Relaxed surfaces of Ba10Au3I17 (P21/m)

Miller indices refer to the conventional cell with roughly a = 9.1 Å, b = 4.9 Å, c = 54.3 Å, beta = 88.8°. A slab's termination, or an adsorbate's site, needn't be the most stable one. Unless it was free, the lattice is the bulk crystal's, which may come from another functional.

A (001) slab (6 Au, 20 Ba and 34 I atoms), relaxed in r2SCAN+rVV10:
60
Lattice="4.8704 0 0 0 9.0891 0 0 0 71.4042" pbc="T T F"
I 1.218 5.44 8.01
Ba 3.653 6.185 10.143
I 1.218 8.937 10.565
I 1.218 4.033 12.023
Ba 3.653 1.495 12.539
I 3.653 7.143 13.55
I 1.218 0.965 14.924
Ba 1.218 6.65 16.014
I 3.653 4.05 16.142
I 3.653 8.608 17.84
Ba 1.218 2.275 18.122
Au 1.218 5.373 19.179
Au 3.653 3.797 19.775
Ba 3.653 6.884 20.863
I 1.218 0.537 21.142
I 1.218 5.1 22.803
Ba 3.653 2.509 22.928
I 3.653 8.184 24.09
I 1.218 2.011 25.376
Ba 1.218 7.727 26.52
I 3.653 5.07 26.765
I 3.653 0.524 28.416
Ba 1.218 3.181 28.663
I 1.218 6.548 29.81
I 3.653 3.625 31.097
Ba 3.653 7.03 32.265
I 1.218 0.536 32.379
I 1.218 5.055 34.052
Ba 3.653 2.311 34.321
Au 3.653 8.307 35.415
Au 1.218 0.782 35.989
Ba 1.218 6.778 37.083
I 3.653 4.034 37.352
I 3.653 8.553 39.025
Ba 1.218 2.059 39.139
I 1.218 5.464 40.307
I 3.653 2.541 41.594
Ba 3.653 5.908 42.741
I 1.218 8.565 42.988
I 1.218 4.019 44.639
Ba 3.653 1.362 44.885
I 3.653 7.078 46.028
I 1.218 0.905 47.314
Ba 1.218 6.58 48.477
I 3.653 3.99 48.601
I 3.653 8.552 50.262
Ba 1.218 2.205 50.541
Au 1.218 5.292 51.629
Au 3.653 3.716 52.225
Ba 3.653 6.814 53.282
I 1.218 0.481 53.564
I 1.218 5.039 55.263
Ba 3.653 2.439 55.39
I 3.653 8.124 56.481
I 1.218 1.946 57.854
Ba 1.218 7.594 58.865
I 3.653 5.056 59.381
I 3.653 0.152 60.839
Ba 1.218 2.904 61.262
I 3.653 3.649 63.395

A (001) slab (6 Au, 20 Ba and 34 I atoms), relaxed in r2SCAN+rVV10:
60
Lattice="4.8704 0 0 0 9.0891 0 0 0 68.788" pbc="T T F"
I 3.653 2.76 7.898
I 1.218 8.29 9.126
Ba 3.653 5.731 9.322
Ba 3.653 1.318 11.011
I 1.218 4.027 11.169
I 3.653 7.127 12.398
I 1.218 0.913 13.543
Ba 1.218 6.601 14.827
I 3.653 4.016 14.916
I 3.653 8.589 16.561
Ba 1.218 2.225 16.803
Au 1.218 5.304 17.949
Au 3.653 3.748 18.497
Ba 3.653 6.848 19.591
I 1.218 0.508 19.846
I 1.218 5.075 21.541
Ba 3.653 2.478 21.641
I 3.653 8.161 22.804
I 1.218 1.98 24.089
Ba 1.218 7.699 25.23
I 3.653 5.042 25.472
I 3.653 0.496 27.132
Ba 1.218 3.154 27.373
I 1.218 6.525 28.513
I 3.653 3.614 29.798
Ba 3.653 7.025 30.959
I 1.218 0.53 31.072
I 1.218 5.052 32.746
Ba 3.653 2.307 33.017
Au 3.653 8.305 34.106
Au 1.218 0.784 34.682
Ba 1.218 6.782 35.771
I 3.653 4.037 36.042
I 3.653 8.559 37.716
Ba 1.218 2.064 37.829
I 1.218 5.475 38.99
I 3.653 2.564 40.275
Ba 3.653 5.935 41.415
I 1.218 8.593 41.656
I 1.218 4.047 43.316
Ba 3.653 1.391 43.558
I 3.653 7.109 44.699
I 1.218 0.928 45.984
Ba 1.218 6.611 47.147
I 3.653 4.014 47.247
I 3.653 8.581 48.942
Ba 1.218 2.241 49.197
Au 1.218 5.341 50.291
Au 3.653 3.785 50.839
Ba 3.653 6.864 51.985
I 1.218 0.5 52.227
I 1.218 5.073 53.872
Ba 3.653 2.488 53.961
I 3.653 8.176 55.245
I 1.218 1.963 56.39
I 3.653 5.062 57.619
Ba 1.218 7.771 57.777
Ba 1.218 3.359 59.466
I 3.653 0.799 59.662
I 1.218 6.33 60.89

A (101) slab (12 Au, 40 Ba and 68 I atoms), relaxed in r2SCAN+rVV10 with the first 80 atoms held:
120
Lattice="4.8704 0 0 0 54.8907 0 0 0 36.5269" pbc="T T F"
I 3.653 25.248 12.41
Au 1.218 37.269 12.38
I 1.218 33.661 12.666
Au 3.653 53.724 12.953
I 3.653 5.929 13.199
I 3.653 29.753 13.21
Ba 1.218 40.573 13.182
I 3.653 43.067 13.316
Ba 1.218 16.373 13.4
I 3.653 50.19 13.728
I 1.218 2.032 13.809
Ba 3.653 35.849 14.137
I 1.218 9.155 14.22
I 1.218 22.469 14.326
I 1.218 46.293 14.337
Ba 3.653 11.65 14.354
Au 1.218 53.389 14.583
I 3.653 18.561 14.871
I 1.218 26.974 15.127
Au 3.653 14.953 15.157
I 3.653 39.096 15.399
Ba 1.218 30.394 15.802
Ba 3.653 0.368 15.852
Ba 1.218 6.078 15.863
Ba 3.653 24.634 15.916
I 3.653 32.858 15.903
Ba 1.218 50.461 16.31
I 1.218 42.223 16.385
Ba 3.653 44.691 16.483
Au 1.218 15.749 16.618
I 3.653 3.745 16.673
I 1.218 12.141 16.903
I 1.218 35.983 16.891
I 3.653 48.113 17.161
Ba 1.218 19.054 17.42
I 3.653 8.235 17.452
I 3.653 21.548 17.554
I 3.653 28.785 17.946
I 3.653 52.518 18.002
Ba 1.218 39.23 18.152
Ba 3.653 14.326 18.375
I 1.218 1.039 18.525
I 1.218 24.772 18.581
I 1.218 32.008 18.973
Ba 3.653 34.503 19.107
I 1.218 45.322 19.075
I 1.218 5.444 19.365
I 3.653 17.574 19.636
I 3.653 41.416 19.624
Au 3.653 37.808 19.908
I 1.218 49.811 19.853
Ba 1.218 8.866 20.044
I 3.653 11.333 20.142
Ba 3.653 3.096 20.217
I 1.218 20.699 20.624
Ba 1.218 28.922 20.611
Ba 3.653 23.162 20.725
Ba 3.653 47.479 20.664
Ba 1.218 53.188 20.675
I 1.218 14.46 21.128
I 3.653 26.583 21.4
Au 1.218 38.603 21.37
I 1.218 34.996 21.656
Au 3.653 0.168 21.944
I 3.653 7.264 22.19
I 3.653 31.087 22.201
Ba 1.218 41.907 22.173
I 3.653 44.401 22.306
Ba 1.218 17.707 22.39
I 3.653 51.524 22.718
I 1.218 3.366 22.799
Ba 3.653 37.183 23.127
I 1.218 10.49 23.211
Ba 3.653 12.984 23.345
I 1.218 23.803 23.317
I 1.218 47.627 23.327
Au 1.218 54.723 23.573
I 3.653 19.895 23.861
Au 3.653 16.288 24.147
I 1.218 28.308 24.117
I 1.218 34.421 8.104
Ba 1.218 37.619 9.307
I 1.218 30.367 9.694
I 1.218 54.671 9.676
I 1.218 23.081 9.841
I 1.218 4.127 10.018
I 1.218 44.385 10.145
Ba 3.653 32.944 10.178
I 3.653 39.938 10.338
I 1.218 48.689 10.476
I 3.653 9.67 10.607
Au 3.653 36.31 10.939
Ba 3.653 1.773 11.2
Ba 1.218 7.43 11.191
I 1.218 19.056 11.262
Ba 3.653 46.292 11.582
Ba 3.653 21.602 11.709
Ba 1.218 51.903 11.72
Ba 1.218 27.536 11.772
I 1.218 13.152 12.328
I 3.653 40.404 24.199
Ba 3.653 1.653 24.807
Ba 3.653 26.02 24.755
Ba 1.218 31.954 24.818
Ba 1.218 7.265 24.945
I 3.653 34.5 25.265
Ba 3.653 46.126 25.336
Ba 1.218 51.784 25.327
Au 1.218 17.246 25.588
I 1.218 43.886 25.92
I 3.653 4.868 26.05
I 1.218 13.618 26.189
Ba 1.218 20.613 26.349
I 3.653 9.172 26.382
I 3.653 49.43 26.508
I 3.653 30.476 26.686
I 3.653 23.189 26.833
I 3.653 53.776 26.851
Ba 3.653 15.937 27.22
I 3.653 19.136 28.423

A (10-1) slab (12 Au, 40 Ba and 68 I atoms), relaxed in r2SCAN+rVV10 with the first 84 atoms held:
120
Lattice="4.8704 0 0 0 55.2313 0 0 0 36.2744" pbc="T T F"
Ba 1.218 29.711 12.12
I 1.218 6.252 12.233
Ba 3.653 3.755 12.274
I 3.653 20.118 12.254
Ba 3.653 35.477 12.515
I 1.218 43.663 12.454
I 3.653 52.061 12.535
Au 3.653 0.424 12.954
Au 1.218 16.89 12.991
I 1.218 23.99 13.011
Ba 1.218 40.258 13.15
Ba 3.653 45.964 13.35
Ba 1.218 9.267 13.989
Ba 3.653 14.973 14.189
I 3.653 31.241 14.328
Au 3.653 38.341 14.348
Au 1.218 54.807 14.385
I 1.218 3.17 14.804
Ba 1.218 19.754 14.824
I 3.653 11.568 14.885
I 1.218 35.113 15.085
I 3.653 48.979 15.106
Ba 1.218 51.477 15.065
Ba 3.653 25.52 15.22
I 1.218 27.989 15.235
I 3.653 41.846 15.254
I 3.653 7.053 15.497
I 3.653 22.069 15.764
Au 1.218 38.618 15.989
I 1.218 45.717 16.007
Ba 3.653 0.932 16.194
I 3.653 17.633 16.439
I 1.218 14.204 16.835
Ba 1.218 31.003 16.987
Ba 3.653 36.703 17.188
I 3.653 52.871 17.335
I 1.218 9.771 17.512
I 1.218 24.782 17.784
Ba 1.218 41.48 17.824
I 3.653 33.3 17.885
I 3.653 3.857 18.07
Ba 1.218 6.326 18.063
Ba 3.653 47.24 18.211
I 1.218 49.709 18.204
I 1.218 20.266 18.389
Ba 3.653 12.086 18.451
I 3.653 28.783 18.49
I 3.653 43.795 18.762
I 1.218 0.695 18.94
Ba 1.218 16.863 19.086
Ba 3.653 22.562 19.288
I 3.653 39.362 19.439
I 1.218 35.933 19.836
Ba 1.218 52.634 20.081
I 3.653 7.848 20.268
Au 3.653 14.948 20.285
I 1.218 31.497 20.511
I 1.218 46.513 20.778
I 1.218 11.72 21.021
I 3.653 25.577 21.039
Ba 1.218 28.046 21.055
Ba 3.653 2.089 21.21
I 1.218 4.587 21.169
I 3.653 18.452 21.189
Ba 3.653 33.812 21.45
I 1.218 41.998 21.389
I 3.653 50.396 21.47
Au 1.218 15.225 21.926
I 1.218 22.325 21.947
Au 3.653 53.99 21.889
Ba 1.218 38.593 22.086
Ba 3.653 44.299 22.286
Ba 1.218 7.601 22.924
Ba 3.653 13.307 23.124
I 3.653 29.575 23.263
Au 3.653 36.676 23.283
Au 1.218 53.142 23.32
I 1.218 1.504 23.739
I 3.653 9.902 23.82
Ba 1.218 18.089 23.76
I 1.218 33.448 24.02
I 3.653 47.314 24.041
Ba 1.218 49.811 24
Ba 3.653 23.854 24.155
I 1.218 15.755 8.031
I 1.218 11.436 8.169
I 3.653 5.922 8.656
I 1.218 25.83 8.856
I 1.218 21.624 9.008
Ba 1.218 8.159 9.312
Ba 3.653 13.717 9.487
I 1.218 2.315 10.165
Ba 1.218 18.431 10.176
Ba 3.653 23.94 10.242
I 1.218 37.524 11.051
I 1.218 33.112 11.24
I 3.653 9.686 11.349
Ba 1.218 54.384 11.323
Au 3.653 16.596 11.38
I 3.653 27.385 11.909
I 1.218 47.893 11.896
I 1.218 13.349 12.066
I 3.653 40.216 24.208
I 3.653 5.673 24.378
I 1.218 26.181 24.366
Au 1.218 36.97 24.895
I 1.218 43.88 24.925
I 3.653 20.454 25.034
Ba 3.653 54.413 24.952
I 3.653 16.041 25.223
Ba 1.218 29.626 26.032
Ba 3.653 35.135 26.099
I 3.653 51.251 26.109
Ba 1.218 39.849 26.787
Ba 3.653 45.407 26.962
I 3.653 31.942 27.266
I 3.653 27.736 27.418
I 1.218 47.644 27.618
I 3.653 42.13 28.106
I 3.653 37.81 28.244

A (100) slab (12 Au, 40 Ba and 68 I atoms), relaxed in r2SCAN+rVV10 with the first 90 atoms held:
120
Lattice="4.8704 0 0 0 54.3059 0 0 0 37.9972" pbc="T T F"
I 1.218 3.313 12.501
I 3.653 7.258 12.545
I 1.218 42.696 12.608
I 1.218 14.531 12.689
Au 1.218 54.005 12.679
Ba 3.653 45.113 13.114
I 1.218 20.766 13.225
I 1.218 32.193 13.469
Ba 3.653 23.179 13.733
Ba 1.218 39.452 13.855
Ba 1.218 50.832 13.898
Ba 3.653 34.631 14.015
I 1.218 10.27 14.086
Ba 3.653 1.334 14.24
I 3.653 48.375 14.349
Ba 1.218 17.524 14.472
Ba 3.653 12.708 14.631
Ba 1.218 28.879 14.574
I 3.653 26.441 14.965
Ba 1.218 6.963 15.197
Au 3.653 37.758 15.352
I 3.653 4.528 15.61
I 3.653 41.363 15.668
I 1.218 45.306 15.774
I 3.653 52.581 15.907
Au 3.653 15.833 15.969
I 3.653 19.438 16.285
I 1.218 23.382 16.395
I 3.653 30.751 16.5
I 1.218 34.695 16.61
Au 1.218 38.3 16.925
I 1.218 1.553 16.987
I 3.653 8.827 17.12
I 1.218 12.77 17.226
I 1.218 49.605 17.285
Au 1.218 16.376 17.543
Ba 3.653 47.17 17.698
I 1.218 27.693 17.93
Ba 3.653 25.255 18.321
Ba 1.218 41.426 18.264
Ba 3.653 36.609 18.423
I 1.218 5.758 18.546
Ba 1.218 52.799 18.654
I 3.653 43.863 18.808
Ba 1.218 19.502 18.88
Ba 3.653 3.301 18.997
Ba 3.653 14.682 19.04
Ba 1.218 30.954 19.162
I 3.653 21.94 19.426
I 3.653 33.367 19.67
Ba 1.218 9.02 19.781
Au 3.653 0.128 20.215
I 3.653 39.602 20.206
I 3.653 11.438 20.287
I 1.218 46.876 20.349
I 3.653 50.82 20.394
I 3.653 17.676 20.821
I 1.218 24.949 20.972
I 3.653 29.012 21.01
I 1.218 36.285 21.161
I 1.218 3.141 21.588
I 3.653 7.085 21.633
I 1.218 42.523 21.696
I 1.218 14.358 21.776
Au 1.218 53.833 21.767
Ba 3.653 44.94 22.201
I 1.218 20.594 22.312
I 1.218 32.021 22.556
Ba 3.653 23.007 22.82
Ba 1.218 39.279 22.942
Ba 1.218 50.659 22.985
Ba 3.653 34.458 23.102
I 1.218 10.097 23.174
Ba 3.653 1.162 23.328
I 3.653 48.203 23.436
Ba 1.218 17.351 23.559
Ba 3.653 12.535 23.718
Ba 1.218 28.706 23.661
I 3.653 26.268 24.052
Ba 1.218 6.79 24.284
Au 3.653 37.585 24.439
I 3.653 4.356 24.697
I 3.653 41.191 24.756
I 1.218 45.134 24.862
I 3.653 52.408 24.995
Au 3.653 15.66 25.057
I 3.653 19.265 25.372
I 1.218 23.21 25.482
I 3.653 30.578 25.587
I 1.218 34.523 25.697
I 1.218 1.854 8.042
I 1.218 6.042 9.083
Ba 1.218 53.193 9.69
Ba 3.653 3.609 9.919
I 3.653 11.376 10.556
Ba 1.218 9.111 10.823
I 3.653 51.03 11.017
Au 3.653 0.389 11.147
I 1.218 46.768 11.363
I 1.218 24.898 12.037
I 1.218 36.397 12.218
Au 1.218 38.148 25.984
I 3.653 8.411 26.079
I 1.218 12.653 26.606
Au 1.218 16.324 26.623
Ba 3.653 46.903 26.661
I 1.218 49.169 26.987
I 1.218 27.406 27.228
Ba 3.653 25.081 27.271
Ba 1.218 41.331 27.364
Ba 3.653 36.559 27.469
Ba 3.653 14.762 28.02
Ba 1.218 19.511 27.956
Ba 1.218 31.143 28.302
I 3.653 43.773 28.255
I 3.653 21.94 28.863
I 3.653 39.544 29.135
I 3.653 33.598 29.164
I 3.653 17.692 29.753
I 3.653 29.476 29.957

A (015) slab (18 Au, 60 Ba and 102 I atoms), relaxed in r2SCAN+rVV10 with the first 70 atoms held:
180
Lattice="9.0891 0 0 1.0315 59.5071 0 0 0 28.711" pbc="T T F"
I 4.01 20.213 11.845
I 6.08 55.849 11.814
I 0.534 2.448 11.884
I 9.625 38.085 11.854
I 5.043 44.19 11.923
I 5.078 27.276 12.344
I 8.555 9.511 12.383
I 9.585 33.381 12.413
I 6.111 51.253 12.422
I 4.041 15.617 12.453
I 8.58 21.74 12.53
I 5.078 39.593 12.53
I 1.535 57.36 12.492
I 5.053 3.976 12.57
I 9.612 45.719 12.609
Au 3.762 23.507 13.323
Au 0.781 5.742 13.361
I 2.557 11.846 13.43
I 1.985 29.613 13.392
Au 4.796 47.484 13.401
I 0.925 18.054 13.545
I 3.59 35.831 13.512
I 3.019 53.588 13.469
I 3.619 0.289 13.585
I 1.958 42.034 13.625
Ba 6.778 6.739 13.809
Ba 6.854 24.502 13.769
Ba 7.887 48.481 13.848
Ba 5.929 12.887 13.897
Ba 7.7 30.645 13.855
Ba 8.736 54.629 13.936
Ba 6.604 19.114 14.021
Ba 6.968 36.855 13.971
Ba 7.029 1.35 14.061
Ba 7.636 43.09 14.099
Ba 2.484 26.383 14.612
Ba 2.06 8.616 14.65
Ba 3.153 32.617 14.74
Ba 3.517 50.359 14.69
Ba 1.384 14.843 14.775
Ba 4.192 56.586 14.814
Ba 2.311 3.227 14.902
Ba 2.233 20.991 14.863
Ba 2.42 38.828 14.856
Ba 3.266 44.971 14.942
I 5.47 9.676 15.126
I 8.163 27.438 15.086
I 7.102 15.884 15.242
I 6.531 33.641 15.199
I 9.196 51.419 15.165
Au 8.308 4.224 15.35
Au 5.325 21.988 15.31
I 8.135 39.86 15.319
I 7.563 57.627 15.281
Au 6.359 45.965 15.388
I 4.036 5.989 16.141
I 0.509 23.754 16.102
I 8.585 12.113 16.219
I 5.043 29.88 16.181
I 1.541 47.732 16.181
I 0.534 0.455 16.328
I 4.01 18.22 16.289
I 9.625 36.092 16.298
I 6.08 53.856 16.258
I 5.043 42.197 16.367
I 8.555 7.518 16.827
I 5.078 25.283 16.788
I 4.041 13.624 16.897
I 9.585 31.388 16.857
I 6.111 49.26 16.866
I 8.142 11.762 7.932
I 5.479 29.526 7.874
I 6.518 53.506 7.975
I 4.666 18.145 8.128
I 8.932 36.059 8.068
I 8.982 0.382 8.167
I 5.301 6.1 8.192
I 8.317 23.861 8.16
I 5.701 42.113 8.199
I 9.353 47.837 8.238
I 2.526 14.502 8.628
I 0.956 20.351 8.635
I 2.053 32.426 8.647
I 3.592 2.581 8.668
I 3.567 38.506 8.656
I 1.992 44.328 8.705
I 3.043 56.247 8.653
Au 0.94 8.13 9.389
Ba 6.897 8.836 9.429
Ba 5.892 14.978 9.45
Au 3.594 25.925 9.37
Ba 6.729 26.609 9.387
Ba 7.76 32.809 9.431
Au 4.63 49.886 9.441
Ba 6.685 21.046 9.538
Ba 6.943 38.904 9.493
Ba 7.762 50.581 9.467
Ba 8.778 56.752 9.495
Ba 6.95 3.301 9.574
Ba 7.718 45.019 9.611
Ba 2.948 29.232 10.113
Ba 1.61 11.403 10.155
Ba 2.5 35.567 10.224
Ba 3.967 53.177 10.199
Ba 1.981 17.542 10.282
Ba 3.611 59.279 10.324
Ba 2.511 5.41 10.407
Ba 2.03 23.191 10.366
I 8.514 29.563 10.432
Ba 3.019 41.532 10.36
Ba 3.064 47.162 10.444
I 5.136 11.761 10.515
I 6.069 35.66 10.637
I 9.514 53.521 10.563
I 7.492 17.821 10.745
I 6.153 0.093 10.782
Au 8.416 6.123 10.844
Au 5.215 23.888 10.8
I 8.519 41.802 10.812
Au 6.25 47.859 10.88
I 9.489 25.847 11.735
I 5.1 31.764 11.744
I 4.132 8.069 11.777
I 8.562 13.986 11.77
I 1.439 49.816 11.816
I 4.957 1.897 16.934
I 8.682 19.656 16.895
I 1.559 55.487 16.941
I 5.021 37.708 16.967
I 9.721 43.626 16.976
Au 3.871 21.614 17.831
Au 0.673 3.843 17.867
I 2.936 9.873 17.929
I 1.602 27.671 17.899
Au 4.906 45.585 17.911
I 2.629 51.652 17.966
I 0.607 15.952 18.148
I 4.052 33.813 18.074
I 4.985 57.712 18.196
Ba 6.579 4.556 18.304
Ba 7.056 22.311 18.267
I 1.606 39.91 18.279
Ba 8.09 46.281 18.345
Ba 6.51 10.193 18.387
Ba 7.101 27.94 18.351
Ba 8.14 51.931 18.429
Ba 6.154 16.296 18.512
Ba 7.621 33.906 18.487
Ba 7.173 40.241 18.598
Ba 8.51 58.07 18.556
Ba 2.139 6.665 19.137
Ba 2.402 24.453 19.1
Ba 1.343 12.721 19.216
Ba 2.358 18.891 19.244
Ba 3.178 30.568 19.218
Ba 3.436 48.426 19.173
Ba 2.192 1.13 19.282
Au 8.149 1.835 19.322
Au 5.491 19.586 19.27
Ba 2.36 36.664 19.28
Ba 3.391 42.864 19.324
Au 6.527 43.548 19.341
Ba 4.229 54.495 19.261
I 5.497 7.385 20.043
I 8.129 25.145 20.006
I 7.078 13.225 20.058
I 6.554 30.967 20.055
I 8.068 37.047 20.064
I 9.165 49.122 20.076
I 7.594 54.971 20.083
I 3.788 3.865 20.519
I 9.196 9.584 20.544
I 0.768 21.636 20.473
I 4.42 27.36 20.511
I 1.189 33.414 20.643
I 1.804 45.611 20.551
I 5.455 51.328 20.583
I 3.603 15.967 20.736
I 4.642 39.947 20.837
I 1.979 57.711 20.779

A (10-2) slab (12 Au, 40 Ba and 68 I atoms), relaxed in r2SCAN+rVV10 with the first 81 atoms held:
120
Lattice="4.8704 0 0 0 57.5941 0 0 0 35.7501" pbc="T T F"
Ba 3.653 0.894 12.597
I 3.653 6.73 12.56
I 1.218 19.289 12.631
I 1.218 23.844 12.734
Ba 1.218 15.818 12.791
Au 3.653 55.092 12.751
I 1.218 3.368 12.944
Ba 1.218 30.113 12.911
I 3.653 41.093 12.881
Au 1.218 37.79 13.107
Au 3.653 13.741 13.679
I 3.653 48.163 13.842
I 1.218 10.438 13.905
Ba 3.653 21.418 13.875
Ba 3.653 35.713 13.994
Au 1.218 54.033 14.034
I 3.653 27.687 14.052
I 3.653 32.243 14.155
I 1.218 44.801 14.226
Ba 1.218 50.637 14.189
I 1.218 57.518 15.005
Ba 1.218 6.074 15.146
I 3.653 17.062 15.115
Au 1.218 13.759 15.343
Ba 1.218 40.333 15.363
Ba 3.653 55.091 16.031
I 3.653 24.124 16.073
Ba 3.653 11.68 16.228
I 3.653 3.653 16.292
I 3.653 8.208 16.388
I 1.218 20.77 16.464
Ba 1.218 26.56 16.471
I 1.218 30.054 16.469
I 1.218 34.541 16.49
I 3.653 37.99 16.63
I 3.653 42.475 16.649
Ba 3.653 45.963 16.639
I 3.653 51.662 16.647
I 1.218 48.404 17.016
Ba 1.218 16.304 17.598
Ba 3.653 32.195 17.756
I 3.653 0.096 18.339
Ba 1.218 2.536 18.715
I 1.218 6.025 18.705
I 1.218 10.509 18.724
I 1.218 54.432 18.707
I 3.653 13.958 18.864
I 3.653 18.445 18.885
Ba 3.653 21.939 18.883
I 3.653 27.729 18.89
I 1.218 40.292 18.966
Ba 1.218 36.82 19.126
I 1.218 44.847 19.062
I 1.218 24.376 19.281
Ba 1.218 51.002 19.323
Ba 3.653 8.166 19.991
Au 3.653 34.74 20.011
I 1.218 31.437 20.239
Ba 3.653 42.426 20.208
I 3.653 48.575 20.349
I 3.653 3.698 21.128
I 1.218 16.257 21.2
Ba 3.653 55.457 21.166
I 1.218 20.812 21.302
Au 3.653 52.061 21.32
Ba 1.218 12.787 21.36
I 3.653 38.062 21.449
I 1.218 0.336 21.513
Ba 1.218 27.082 21.479
Au 1.218 34.759 21.676
Au 3.653 10.709 22.247
Ba 3.653 18.386 22.443
I 3.653 45.132 22.41
I 1.218 7.406 22.473
I 3.653 24.656 22.62
Ba 3.653 32.681 22.563
Au 1.218 51.001 22.603
I 3.653 29.211 22.723
I 1.218 41.77 22.794
Ba 1.218 47.605 22.757
I 1.218 54.487 23.574
I 1.218 37.614 8.03
I 1.218 33.157 8.075
Ba 3.653 35.339 9.153
I 3.653 3.557 9.312
I 1.218 9.127 9.793
I 1.218 43.221 9.996
Ba 1.218 5.659 10.306
I 1.218 13.479 10.272
I 1.218 57.438 10.277
I 1.218 47.508 10.465
Ba 1.218 39.839 10.583
Ba 1.218 54.138 10.906
Ba 3.653 11.222 11.403
Au 3.653 37.82 11.538
Ba 3.653 45.381 11.513
I 3.653 51.662 11.525
I 1.218 34.406 11.806
I 3.653 14.029 23.705
Ba 1.218 3.138 23.832
Au 1.218 10.7 23.86
Ba 1.218 37.304 23.959
Ba 3.653 52.006 24.412
I 3.653 20.942 24.715
Ba 3.653 8.682 24.764
I 3.653 0.998 24.892
I 1.218 17.453 25.002
Ba 3.653 42.859 25.048
I 3.653 35.026 25.058
I 3.653 48.697 25.061
Ba 1.218 23.363 25.296
I 3.653 5.288 25.363
I 3.653 39.376 25.563
I 1.218 44.951 26.046
Ba 1.218 13.226 26.186
I 3.653 24.826 27.026
I 3.653 10.97 27.302
Ba 3.653 18.628 27.272
I 3.653 15.216 27.894
I 1.218 20.758 28.237
